Relaxed structures from a DFT study of interstitial H in amorphous In-Ga oxide (In:Ga = 3:1)

They can include metastable forms and reference structures, such as a clean host or a free molecule. Learned potentials proposed many of the starting structures, and made any amorphous part.

A periodic cell (Ga18HIn54O108, charge +1), relaxed in HSE06:
181
Lattice="13.2113 0 0 0 13.2113 0 0 0 13.2113" pbc="T T T"
In 5.325 2.652 0.035
In 6.282 7.582 0.196
O 12.387 11.514 0.232
O 1.823 12.087 0.235
O 11.612 1.093 0.441
O 5.136 4.577 0.63
H 2.293 4.938 0.641
O 12.165 8.761 0.567
In 8.525 9.962 0.638
O 0.983 1.444 0.656
O 9.597 3.606 0.65
In 5.488 11.2 0.731
In 7.813 0.505 0.766
O 2.103 4 0.795
O 7.607 5.907 1.015
O 1.665 6.895 1.064
O 12.227 5.496 1.157
In 0.725 10.555 1.248
In 2.74 0.414 1.301
In 3.305 8.33 1.292
In 10.851 12.367 1.358
O 7.349 11.737 1.52
O 7.564 8.425 1.804
Ga 12.839 1.65 1.901
O 6.593 1.914 1.907
O 10.18 7.139 1.926
O 5.046 7.202 1.939
O 4.765 9.82 2.034
O 4.483 12.588 2.088
O 9.266 0.205 2.24
Ga 0.38 6.195 2.191
In 10.781 4.534 2.287
Ga 5.089 5.386 2.272
O 9.815 10.559 2.259
Ga 8.481 6.671 2.476
Ga 2.408 3.605 2.595
In 11.233 8.95 2.568
O 2.207 9.806 2.575
O 3.522 1.968 2.745
O 12.199 0.093 2.844
O 11.616 2.711 2.825
O 12.795 10.337 3.048
O 3.547 4.933 3.147
O 0.989 2.462 3.217
In 7.472 3.349 3.169
O 8.966 4.827 3.217
O 12.875 7.588 3.196
O 1.843 12.661 3.243
In 6.139 8.827 3.308
Ga 8.5 11.841 3.292
In 5.421 0.749 3.419
In 3.511 11.225 3.487
O 6.299 4.975 3.623
O 1.017 5.068 3.551
In 10.678 1.056 4.11
O 8.171 7.275 4.201
In 1.093 8.9 4.166
In 0.005 12.002 4.208
O 8.896 2.303 4.339
O 2.918 7.868 4.32
O 7.076 12.791 4.282
In 2.322 1.191 4.36
O 11.407 5.02 4.41
O 7.852 10.095 4.43
O 9.836 12.317 4.506
In 13.016 3.568 4.646
O 10.719 8.629 4.613
O 4.929 10.386 4.742
O 6.055 2.262 4.803
In 2.62 5.853 4.841
O 3.989 0.058 4.949
O 5.683 7.665 4.924
In 11.892 6.95 5.04
Ga 8.955 8.693 5.08
O 1.272 10.708 5.326
In 6.881 6.098 5.436
In 9.808 3.939 5.474
O 11.454 2.495 5.609
O 3.091 3.813 5.592
O 0.582 7.462 5.704
O 12.143 12.983 5.672
In 7.721 1.162 5.759
Ga 4.835 3.219 5.846
O 1.211 1.86 5.924
In 4.209 8.66 5.868
In 6.686 11.107 5.902
O 5.846 4.568 6.545
O 8.714 5.497 6.462
In 10.302 12.022 6.473
O 0.529 4.4 6.579
O 9.397 0.586 6.848
O 3.29 6.649 6.768
O 8.963 8.375 6.92
O 6.364 13.024 6.933
In 4.301 0.083 7.042
O 8.512 2.885 7.014
O 11.335 6.286 6.964
In 12.769 1.169 7.105
Ga 1.981 3.232 7.14
O 4.246 2.109 7.266
O 5.714 9.744 7.292
O 3.022 9.313 7.431
In 1.404 10.917 7.381
O 8.348 11.197 7.433
In 1.59 7.792 7.466
O 6.405 6.8 7.67
Ga 9.708 6.828 7.693
Ga 12.684 5.318 7.757
O 11.272 10.899 7.82
O 3.239 11.813 7.855
In 4.643 5.661 8.036
In 7.651 4.454 8.123
O 0.48 12.657 8.248
Ga 9.618 1.819 8.287
O 0.371 9.311 8.272
Ga 6.52 8.446 8.375
O 1.052 2.113 8.491
O 2.996 4.208 8.503
O 11.442 1.792 8.561
In 9.612 9.809 8.559
O 0.591 6.468 8.737
Ga 4.176 10.324 8.719
In 7.279 12.569 8.807
O 11.903 4.49 9.143
O 8.912 5.918 9.161
O 10.514 7.929 9.193
O 5.904 4.294 9.257
In 4.408 2.678 9.355
O 8.824 0.618 9.521
O 5.398 11.615 9.48
Ga 1.573 0.444 9.589
O 8.838 3.218 9.572
O 7.862 8.972 9.584
In 12.407 11.428 9.626
O 6.068 1.283 9.733
In 12.563 8.072 9.724
O 5.255 8.815 9.733
O 3.38 0.845 9.802
In 12.802 2.789 10.037
In 2.081 5.483 10.07
O 4.117 6.298 10.053
O 3.071 9.774 10.192
In 10.238 4.579 10.318
O 10.354 10.682 10.325
O 1.178 12.128 10.689
In 8.746 7.43 10.781
Ga 3.733 8.072 10.831
In 6.418 10.247 10.834
O 7.638 11.902 10.799
In 7.687 1.971 10.88
O 11.708 12.934 10.932
In 4.92 0.046 11.042
O 1.957 7.351 10.967
O 12.851 9.738 10.952
O 0.845 1.446 11.084
O 1.092 4.065 11.062
In 9.651 12.548 11.076
In 5.576 5.118 11.228
O 11.228 3.116 11.432
O 4.206 3.499 11.352
O 6.892 6.689 11.6
O 12.306 6.977 11.552
In 2.467 10.929 11.756
O 9.591 5.736 11.963
O 7.146 3.713 12.062
In 2.15 2.737 12.236
In 11.223 10.033 12.209
O 4.538 11.546 12.154
O 9.067 1.153 12.355
O 9.604 8.54 12.437
In 0.04 13.19 12.374
O 6.353 0.943 12.48
In 0.718 7.783 12.561
O 4.339 8.012 12.598
O 6.7 9.694 12.796
O 3.655 1.394 12.898
Ga 10.484 2.288 12.85
O 9.726 11.474 12.944
Ga 8.344 4.754 13.03
O 1.892 9.407 13.114
In 10.991 6.93 13.189

A periodic cell (Ga18HIn54O108, charge +1), relaxed in r2SCAN:
181
Lattice="13.2113 0 0 0 13.2113 0 0 0 13.2113" pbc="T T T"
In 10.988 6.92 0.005
In 5.144 2.684 0.104
O 12.383 11.569 0.119
In 6.278 7.614 0.202
O 1.794 12.09 0.187
O 11.681 1.13 0.382
O 1.053 1.497 0.607
O 3.113 3.642 0.594
O 9.594 3.606 0.637
O 12.183 8.805 0.584
In 8.523 9.979 0.648
In 7.817 0.474 0.753
In 5.458 11.145 0.779
O 7.692 6.08 0.901
O 1.619 6.96 1.124
O 12.243 5.484 1.18
In 0.697 10.531 1.199
In 2.789 0.361 1.265
In 3.306 8.282 1.342
In 10.893 12.396 1.346
O 5.899 4.086 1.403
O 7.355 11.706 1.556
Ga 12.902 1.735 1.863
O 5.055 7.075 1.892
O 7.585 8.465 1.858
O 6.638 1.615 2.035
O 10.209 7.143 1.969
O 4.792 9.683 2.006
O 4.435 12.466 2.131
O 9.315 0.219 2.228
Ga 0.36 6.236 2.237
O 9.832 10.593 2.247
Ga 2.674 3.461 2.328
In 10.723 4.584 2.305
Ga 5.1 5.356 2.478
Ga 8.472 6.733 2.472
In 11.212 8.991 2.594
O 2.204 9.871 2.561
O 12.222 0.188 2.807
O 3.65 1.85 2.752
O 11.666 2.775 2.814
In 7.297 3.377 3.013
O 12.765 10.428 3.007
O 1.105 2.646 3.059
O 8.834 4.861 3.119
O 3.412 4.953 3.072
O 12.835 7.676 3.186
O 1.793 12.792 3.175
Ga 8.525 11.829 3.296
In 6.176 8.898 3.363
In 5.448 0.619 3.462
In 3.368 11.292 3.664
O 0.805 5.316 3.784
O 6.175 4.928 3.931
In 10.62 1.115 4.021
In 1.09 8.942 4.126
O 8.193 7.286 4.232
In 0.008 12.086 4.157
In 2.339 1.283 4.331
O 8.852 2.357 4.278
O 2.897 7.853 4.263
O 7.122 12.734 4.346
O 11.3 5.04 4.423
O 7.874 10.106 4.448
O 9.895 12.327 4.468
In 13.021 3.607 4.604
O 10.726 8.687 4.652
O 4.938 10.395 4.728
O 6.017 2.197 4.831
In 2.576 5.839 4.832
O 5.672 7.673 4.922
In 11.909 6.968 5.019
O 3.912 13.201 4.978
Ga 8.967 8.707 5.11
O 1.461 10.833 5.193
In 9.75 3.941 5.449
In 6.901 6.143 5.507
O 11.459 2.499 5.606
O 3.12 3.852 5.577
In 7.73 1.194 5.746
O 12.192 12.943 5.706
O 1.134 1.979 5.813
Ga 4.874 3.26 5.813
O 0.48 7.75 5.774
In 4.18 8.656 5.841
In 6.685 11.135 5.921
In 10.314 12.026 6.446
O 8.735 5.521 6.498
O 0.564 4.485 6.566
O 5.868 4.557 6.621
O 9.443 0.616 6.824
O 3.236 6.693 6.764
O 6.347 13.076 6.942
O 8.523 2.887 7.012
O 11.351 6.372 6.973
O 8.921 8.388 6.956
In 4.287 0.127 7.083
In 12.731 1.226 7.063
Ga 2.001 3.274 7.108
O 4.164 2.161 7.233
O 5.689 9.769 7.3
In 1.418 10.989 7.27
O 2.992 9.371 7.385
O 8.334 11.237 7.447
In 1.557 7.877 7.51
Ga 12.68 5.359 7.725
O 6.397 6.832 7.68
Ga 9.704 6.842 7.703
O 11.258 10.86 7.784
O 3.21 11.851 7.875
In 4.618 5.682 7.996
In 7.659 4.455 8.119
O 0.469 12.693 8.21
Ga 9.606 1.81 8.3
O 1.033 2.161 8.419
Ga 6.527 8.483 8.384
O 0.368 9.48 8.366
O 2.983 4.238 8.513
In 9.585 9.837 8.568
O 11.442 1.674 8.679
O 0.565 6.509 8.745
Ga 4.161 10.348 8.694
In 7.212 12.6 8.83
O 11.861 4.484 9.066
O 5.903 4.277 9.218
O 8.902 5.93 9.173
O 10.499 7.95 9.233
In 4.413 2.682 9.329
Ga 1.564 0.431 9.524
O 8.806 0.61 9.525
In 12.518 11.248 9.535
O 5.349 11.647 9.476
O 8.842 3.207 9.575
O 7.854 9.029 9.605
O 3.359 0.847 9.722
O 6.05 1.273 9.723
O 5.233 8.827 9.724
In 12.549 8.021 9.77
H 11.603 0.562 10.021
In 12.874 2.898 10.014
O 4.12 6.323 10.021
In 2.099 5.511 10.074
O 3.038 9.777 10.149
In 10.23 4.595 10.325
O 10.447 10.728 10.328
O 1.11 12.112 10.665
O 11.67 13.074 10.725
In 8.742 7.458 10.792
Ga 3.732 8.087 10.823
O 7.581 11.908 10.834
In 7.646 2.005 10.914
O 1.938 7.387 10.937
In 6.314 10.276 10.876
O 0.849 1.453 11.015
O 12.887 9.665 11.019
In 4.869 0.095 11.116
O 1.11 4.092 11.088
In 5.653 5.164 11.09
In 9.569 12.523 11.074
O 11.264 3.127 11.407
O 4.299 3.51 11.358
O 6.852 6.789 11.527
O 12.31 6.909 11.584
In 2.462 10.914 11.733
O 7.138 3.817 12.013
O 9.595 5.752 11.966
O 4.578 11.468 12.131
In 2.213 2.713 12.194
In 11.22 10.015 12.223
O 9.1 1.149 12.333
In 0.107 0.025 12.367
O 6.366 1.048 12.486
O 9.613 8.555 12.462
In 0.726 7.772 12.579
O 4.323 7.999 12.588
O 3.682 1.148 12.702
Ga 10.497 2.31 12.83
O 6.711 9.684 12.812
O 9.726 11.509 12.935
Ga 8.332 4.766 13.05
O 1.919 9.402 13.105

A periodic cell (Ga18HIn54O108, charge +1), relaxed in HSE06:
181
Lattice="13.2113 0 0 0 13.2113 0 0 0 13.2113" pbc="T T T"
In 5.106 2.722 0.06
O 12.39 11.57 0.132
In 6.275 7.623 0.195
O 1.803 12.079 0.209
O 11.68 1.123 0.377
O 1.049 1.475 0.619
O 3.071 3.645 0.593
O 9.613 3.616 0.604
O 12.182 8.822 0.581
In 8.526 9.98 0.648
In 7.803 0.496 0.768
In 5.465 11.142 0.791
O 7.685 6.085 0.883
O 1.619 6.973 1.135
O 12.233 5.513 1.196
In 0.702 10.525 1.206
In 2.795 0.35 1.269
In 3.315 8.287 1.319
In 10.89 12.392 1.334
O 5.885 4.05 1.395
O 7.357 11.723 1.537
O 5.027 7.044 1.845
O 7.568 8.473 1.848
Ga 12.898 1.716 1.865
O 10.194 7.191 1.936
O 4.812 9.663 1.994
O 6.686 1.606 2.105
O 4.435 12.459 2.149
O 9.323 0.217 2.217
Ga 0.36 6.247 2.249
Ga 2.668 3.447 2.332
In 10.734 4.571 2.288
O 9.827 10.602 2.25
Ga 5.103 5.341 2.457
Ga 8.475 6.736 2.45
In 11.218 8.998 2.589
O 2.212 9.861 2.57
O 12.209 0.183 2.815
O 3.629 1.832 2.752
O 11.661 2.771 2.791
In 7.315 3.394 3
O 12.774 10.427 3.007
O 1.095 2.643 3.068
O 3.435 4.914 3.096
O 8.851 4.867 3.057
O 12.837 7.68 3.197
O 1.783 12.785 3.195
Ga 8.537 11.847 3.298
In 6.186 8.912 3.368
In 5.447 0.622 3.473
In 3.359 11.293 3.673
O 0.82 5.313 3.788
O 6.213 4.945 3.891
In 10.598 1.138 3.974
In 1.093 8.94 4.135
O 8.181 7.283 4.213
In 13.21 12.077 4.162
In 2.321 1.274 4.329
O 8.851 2.381 4.287
O 2.878 7.842 4.31
O 11.302 5.033 4.42
O 7.125 12.728 4.354
O 7.872 10.101 4.457
O 9.894 12.366 4.48
In 13.021 3.611 4.607
O 10.714 8.664 4.628
O 4.928 10.397 4.729
In 2.596 5.821 4.831
O 6.003 2.178 4.868
O 5.668 7.681 4.909
O 3.903 0 4.971
In 11.9 6.967 5.019
Ga 8.963 8.692 5.1
O 1.457 10.826 5.202
In 9.77 3.931 5.466
In 6.892 6.144 5.488
O 11.465 2.475 5.57
O 3.121 3.844 5.612
In 7.731 1.194 5.739
O 1.14 1.974 5.819
O 0.441 7.78 5.781
In 4.183 8.658 5.842
O 12.231 12.895 5.75
Ga 4.866 3.236 5.856
In 6.697 11.127 5.93
O 8.722 5.512 6.479
In 10.32 12.047 6.451
O 0.538 4.469 6.583
O 5.858 4.568 6.602
O 9.402 0.601 6.846
O 3.22 6.68 6.769
O 8.939 8.382 6.942
O 6.35 13.059 6.948
O 8.546 2.891 7.011
O 11.339 6.342 6.962
In 4.301 0.114 7.052
In 12.744 1.213 7.062
Ga 1.981 3.279 7.122
O 4.185 2.133 7.267
O 5.691 9.771 7.298
In 1.433 10.991 7.275
O 3.002 9.36 7.39
In 1.549 7.885 7.487
O 8.327 11.23 7.457
Ga 12.677 5.369 7.743
O 6.375 6.843 7.663
Ga 9.703 6.84 7.696
O 11.234 10.873 7.79
O 3.228 11.852 7.862
In 4.613 5.681 7.983
In 7.664 4.45 8.101
O 0.487 12.679 8.239
Ga 9.599 1.801 8.308
O 1.023 2.153 8.425
Ga 6.518 8.483 8.384
O 0.378 9.49 8.353
O 2.986 4.23 8.521
In 9.582 9.835 8.565
O 11.439 1.675 8.654
O 0.567 6.532 8.743
Ga 4.165 10.353 8.702
In 7.21 12.593 8.834
O 11.871 4.498 9.092
O 5.907 4.275 9.189
O 8.904 5.923 9.16
O 10.506 7.949 9.22
In 4.411 2.678 9.345
O 8.792 0.609 9.54
In 12.505 11.254 9.522
O 5.352 11.644 9.492
Ga 1.561 0.429 9.554
O 8.835 3.201 9.569
O 7.858 9.011 9.592
O 5.24 8.839 9.729
O 3.345 0.867 9.78
O 6.042 1.275 9.761
In 12.546 8.036 9.765
H 11.599 0.55 10.023
In 12.868 2.896 10.009
O 4.131 6.323 10.008
In 2.114 5.51 10.073
O 3.055 9.785 10.168
In 10.217 4.581 10.315
O 10.431 10.729 10.324
O 1.119 12.119 10.7
O 11.66 13.06 10.714
In 8.745 7.458 10.784
Ga 3.74 8.088 10.821
O 7.583 11.899 10.826
In 7.645 2.007 10.923
In 6.319 10.278 10.878
O 0.816 1.453 11.03
O 1.962 7.363 10.959
O 12.862 9.688 10.984
In 4.866 0.109 11.138
O 1.133 4.076 11.062
In 5.687 5.171 11.051
In 9.56 12.51 11.075
O 11.25 3.111 11.387
O 4.324 3.54 11.358
O 6.859 6.794 11.526
O 12.327 6.951 11.595
In 2.473 10.918 11.747
O 9.616 5.766 11.945
O 7.172 3.843 11.977
In 2.177 2.702 12.21
In 11.223 10.017 12.213
O 4.577 11.499 12.159
O 9.088 1.138 12.343
In 0.11 0.008 12.374
O 9.618 8.563 12.445
O 6.355 1.088 12.515
In 0.745 7.761 12.585
O 4.334 8.036 12.581
O 3.668 1.17 12.714
Ga 10.496 2.298 12.817
O 6.72 9.694 12.807
O 9.742 11.492 12.931
Ga 8.351 4.785 13.031
O 1.906 9.405 13.102
In 10.992 6.946 13.21

A periodic cell (Ga18HIn54O108, charge +1), relaxed in r2SCAN:
181
Lattice="13.2113 0 0 0 13.2113 0 0 0 13.2113" pbc="T T T"
In 5.346 2.61 0.063
In 6.282 7.595 0.196
O 12.38 11.498 0.205
O 1.796 12.105 0.189
O 11.618 1.089 0.415
O 0.992 1.489 0.62
O 9.557 3.59 0.635
H 2.256 4.986 0.641
O 12.172 8.74 0.559
In 8.519 9.955 0.635
In 7.84 0.405 0.726
In 5.453 11.165 0.748
O 2.316 4.019 0.77
O 7.643 6.006 0.939
O 1.646 6.849 1.036
O 12.216 5.458 1.116
In 0.729 10.559 1.234
In 2.729 0.407 1.29
In 3.295 8.28 1.314
O 5.731 4.083 1.403
In 10.866 12.347 1.362
O 7.34 11.67 1.559
O 7.568 8.434 1.836
O 6.622 1.64 1.935
Ga 12.834 1.674 1.874
O 5.041 7.111 1.907
O 10.195 7.103 1.948
O 4.758 9.742 2.019
O 4.43 12.527 2.089
O 9.283 0.177 2.242
Ga 0.345 6.178 2.165
O 9.827 10.534 2.247
In 10.722 4.559 2.267
Ga 5.09 5.394 2.519
Ga 8.465 6.696 2.477
Ga 2.413 3.601 2.594
In 11.227 8.936 2.564
O 2.201 9.811 2.558
O 3.511 1.96 2.736
O 12.193 0.118 2.826
O 11.585 2.73 2.785
In 7.287 3.385 2.978
O 12.785 10.333 3.038
O 8.863 4.83 3.147
O 0.97 2.465 3.172
O 3.455 4.987 3.182
O 12.864 7.579 3.183
O 1.79 12.677 3.185
In 6.16 8.884 3.339
Ga 8.496 11.798 3.303
In 5.42 0.669 3.416
O 0.936 5.053 3.535
In 3.435 11.238 3.562
O 6.259 4.983 3.883
In 10.577 1.074 4.02
In 1.089 8.896 4.14
O 8.792 2.327 4.244
O 8.216 7.277 4.225
In 13.185 12.013 4.189
In 2.296 1.185 4.339
O 2.925 7.865 4.263
O 7.079 12.743 4.315
O 11.336 5.022 4.395
O 7.868 10.099 4.427
O 9.871 12.278 4.47
In 12.96 3.544 4.617
O 10.753 8.666 4.64
O 4.94 10.387 4.724
O 5.962 2.225 4.79
In 2.472 5.879 4.884
O 5.702 7.696 4.937
O 3.929 13.185 4.934
In 11.884 6.939 5.03
Ga 8.98 8.708 5.087
O 1.348 10.732 5.264
In 9.709 3.928 5.387
In 6.906 6.149 5.517
O 11.389 2.466 5.564
O 3.062 3.857 5.595
In 7.677 1.198 5.724
O 0.631 7.393 5.678
O 12.156 12.934 5.698
Ga 4.811 3.254 5.817
O 1.167 1.882 5.881
In 4.187 8.658 5.851
In 6.677 11.129 5.905
O 0.523 4.411 6.546
O 8.737 5.507 6.483
In 10.295 12.024 6.456
O 5.839 4.544 6.604
O 9.381 0.599 6.795
O 3.27 6.689 6.767
O 8.937 8.379 6.928
O 6.33 13.062 6.932
In 4.268 0.106 7.039
O 8.473 2.882 6.98
O 11.359 6.357 6.982
In 12.73 1.181 7.075
Ga 1.986 3.215 7.123
O 4.134 2.139 7.242
O 5.685 9.761 7.299
In 1.381 10.95 7.34
O 2.992 9.358 7.4
O 8.325 11.212 7.423
In 1.574 7.823 7.488
Ga 12.679 5.317 7.733
O 6.398 6.805 7.685
Ga 9.7 6.827 7.692
O 11.258 10.888 7.813
O 3.196 11.852 7.89
In 4.607 5.658 8.004
In 7.635 4.446 8.112
Ga 9.593 1.82 8.246
O 0.453 12.678 8.22
O 0.326 9.343 8.255
Ga 6.507 8.463 8.377
O 11.413 1.804 8.546
O 1.037 2.121 8.464
O 2.97 4.214 8.523
In 9.586 9.821 8.552
O 0.576 6.47 8.731
Ga 4.155 10.341 8.704
In 7.243 12.588 8.802
O 11.895 4.495 9.12
O 5.878 4.266 9.241
O 8.885 5.92 9.158
O 10.48 7.93 9.213
In 4.377 2.689 9.364
O 8.811 0.624 9.491
O 5.364 11.637 9.476
Ga 1.555 0.44 9.554
O 8.817 3.221 9.555
O 7.844 9.005 9.584
In 12.42 11.399 9.61
O 6.036 1.298 9.71
In 12.54 8.054 9.719
O 5.235 8.821 9.733
O 3.351 0.876 9.815
In 12.787 2.785 10.02
O 4.097 6.314 10.013
In 2.05 5.491 10.074
O 3.033 9.762 10.155
In 10.228 4.588 10.305
O 10.365 10.668 10.329
O 1.164 12.111 10.644
In 8.753 7.45 10.767
Ga 3.721 8.075 10.816
In 6.382 10.266 10.843
O 7.63 11.911 10.797
In 7.668 1.974 10.87
O 1.934 7.371 10.945
O 11.71 12.945 10.892
O 12.876 9.701 10.979
In 9.652 12.558 11.048
In 4.888 0.056 11.06
O 0.841 1.44 11.056
O 1.069 4.066 11.08
In 5.618 5.171 11.109
O 11.222 3.124 11.425
O 4.251 3.575 11.476
O 6.875 6.744 11.546
O 12.285 6.931 11.53
In 2.45 10.914 11.734
O 9.57 5.733 11.953
O 7.092 3.745 12.06
O 4.54 11.501 12.133
In 2.143 2.728 12.236
In 11.214 10.029 12.21
O 9.072 1.15 12.326
O 6.371 0.922 12.437
In 0.028 13.195 12.351
In 0.688 7.803 12.542
O 9.598 8.541 12.452
O 4.321 7.951 12.586
Ga 10.475 2.288 12.84
O 6.688 9.681 12.8
O 3.673 1.351 12.853
O 9.695 11.506 12.941
Ga 8.32 4.754 13.028
O 1.911 9.395 13.115
In 10.975 6.907 13.179

A periodic cell (Ga18HIn54O108, charge +1), relaxed in HSE06:
181
Lattice="13.2113 0 0 0 13.2113 0 0 0 13.2113" pbc="T T T"
In 5.327 2.656 0.015
In 6.277 7.605 0.183
O 12.385 11.499 0.215
O 1.807 12.1 0.227
O 11.61 1.082 0.418
O 12.168 8.755 0.549
O 0.979 1.473 0.649
O 9.574 3.602 0.601
In 8.519 9.957 0.634
In 7.816 0.434 0.743
H 2.217 4.992 0.675
In 5.462 11.169 0.742
O 2.258 4.027 0.798
O 7.646 6.028 0.907
O 1.642 6.858 1.043
O 12.195 5.491 1.135
In 0.733 10.559 1.242
In 2.734 0.414 1.299
In 3.299 8.288 1.289
O 5.731 4.072 1.395
In 10.862 12.343 1.352
O 7.34 11.69 1.53
O 7.541 8.45 1.821
Ga 12.824 1.656 1.888
O 5.018 7.095 1.873
O 10.177 7.161 1.915
O 6.637 1.645 1.981
O 4.766 9.743 2.004
O 4.435 12.532 2.096
O 9.285 0.173 2.231
In 10.72 4.545 2.249
Ga 0.341 6.188 2.176
O 9.818 10.546 2.253
Ga 5.082 5.385 2.503
Ga 8.466 6.704 2.452
Ga 2.398 3.588 2.614
In 11.233 8.946 2.558
O 2.205 9.796 2.563
O 12.178 0.11 2.84
O 3.478 1.951 2.764
O 11.57 2.726 2.76
In 7.291 3.4 2.97
O 12.788 10.337 3.031
O 8.864 4.84 3.083
O 0.948 2.465 3.212
O 3.46 4.965 3.194
O 12.867 7.59 3.189
O 1.789 12.656 3.217
In 6.158 8.889 3.336
Ga 8.51 11.808 3.306
In 5.421 0.672 3.43
O 0.935 5.061 3.547
In 3.451 11.228 3.53
O 6.267 4.988 3.859
In 10.555 1.097 3.974
O 8.195 7.279 4.201
In 1.091 8.891 4.151
In 13.177 11.998 4.2
In 2.284 1.163 4.349
O 8.784 2.351 4.25
O 2.913 7.866 4.305
O 7.085 12.739 4.315
O 11.325 5.014 4.39
O 7.873 10.099 4.43
O 9.866 12.322 4.486
In 12.947 3.554 4.626
O 10.744 8.636 4.618
O 4.936 10.385 4.712
O 5.955 2.206 4.824
In 2.492 5.872 4.881
O 5.694 7.7 4.921
O 3.935 13.187 4.928
In 11.882 6.93 5.025
Ga 8.977 8.692 5.073
O 1.295 10.699 5.295
In 9.723 3.914 5.405
O 11.385 2.445 5.527
In 6.894 6.148 5.496
O 3.065 3.854 5.624
In 7.68 1.196 5.719
O 0.617 7.373 5.675
O 12.19 12.897 5.741
Ga 4.806 3.233 5.85
O 1.207 1.836 5.924
In 4.194 8.665 5.852
In 6.687 11.121 5.902
O 8.724 5.5 6.46
In 10.306 12.048 6.46
O 0.496 4.363 6.567
O 5.837 4.547 6.59
O 9.329 0.574 6.836
O 3.265 6.672 6.766
O 8.959 8.372 6.912
O 6.333 13.041 6.931
In 4.278 0.09 7.011
O 8.503 2.885 6.98
O 11.352 6.323 6.969
In 12.766 1.15 7.093
Ga 1.986 3.201 7.138
O 4.147 2.112 7.269
O 5.694 9.76 7.282
O 3.006 9.339 7.412
In 1.388 10.934 7.357
O 8.327 11.199 7.426
In 1.577 7.808 7.462
Ga 12.681 5.314 7.744
O 6.382 6.812 7.663
Ga 9.704 6.822 7.681
O 11.244 10.907 7.823
O 3.212 11.844 7.874
In 4.608 5.651 7.992
In 7.643 4.44 8.092
O 0.342 9.312 8.233
Ga 9.598 1.812 8.256
O 0.473 12.651 8.265
Ga 6.499 8.461 8.363
O 11.424 1.804 8.519
O 1.042 2.101 8.492
O 2.98 4.201 8.533
In 9.593 9.815 8.543
O 0.587 6.469 8.727
Ga 4.157 10.341 8.711
In 7.272 12.583 8.784
O 11.901 4.497 9.138
O 8.893 5.912 9.141
O 5.888 4.267 9.213
O 10.49 7.929 9.196
In 4.382 2.684 9.381
O 8.813 0.625 9.511
O 8.816 3.216 9.549
O 5.385 11.626 9.476
Ga 1.565 0.445 9.601
O 7.847 8.986 9.565
In 12.389 11.427 9.613
O 6.049 1.307 9.714
In 12.545 8.069 9.705
O 5.24 8.834 9.722
O 3.359 0.885 9.879
In 12.79 2.788 10.019
O 4.106 6.322 9.996
In 2.068 5.492 10.072
O 3.052 9.78 10.182
In 10.222 4.574 10.296
O 10.327 10.676 10.324
O 1.172 12.132 10.699
In 8.761 7.446 10.755
Ga 3.724 8.082 10.813
In 6.42 10.25 10.82
O 7.612 11.925 10.792
In 7.673 1.978 10.873
O 12.837 9.738 10.926
O 11.691 12.929 10.917
In 4.942 0.031 11.026
O 1.953 7.355 10.963
O 0.812 1.45 11.084
O 1.096 4.061 11.069
In 5.646 5.182 11.067
In 9.634 12.548 11.063
O 11.21 3.103 11.404
O 4.286 3.606 11.463
O 6.878 6.755 11.535
O 12.298 6.98 11.534
In 2.466 10.934 11.757
O 9.589 5.743 11.93
O 7.117 3.765 12.034
In 11.214 10.033 12.195
O 4.529 11.549 12.16
O 9.054 1.142 12.341
In 2.102 2.731 12.271
O 6.353 0.958 12.446
O 9.599 8.548 12.43
In 0.022 13.184 12.362
In 0.704 7.793 12.548
O 4.329 7.984 12.579
Ga 10.474 2.274 12.828
O 6.696 9.693 12.781
O 3.64 1.432 12.912
O 9.71 11.48 12.941
Ga 8.335 4.771 13.01
O 1.895 9.402 13.111
In 10.976 6.935 13.17
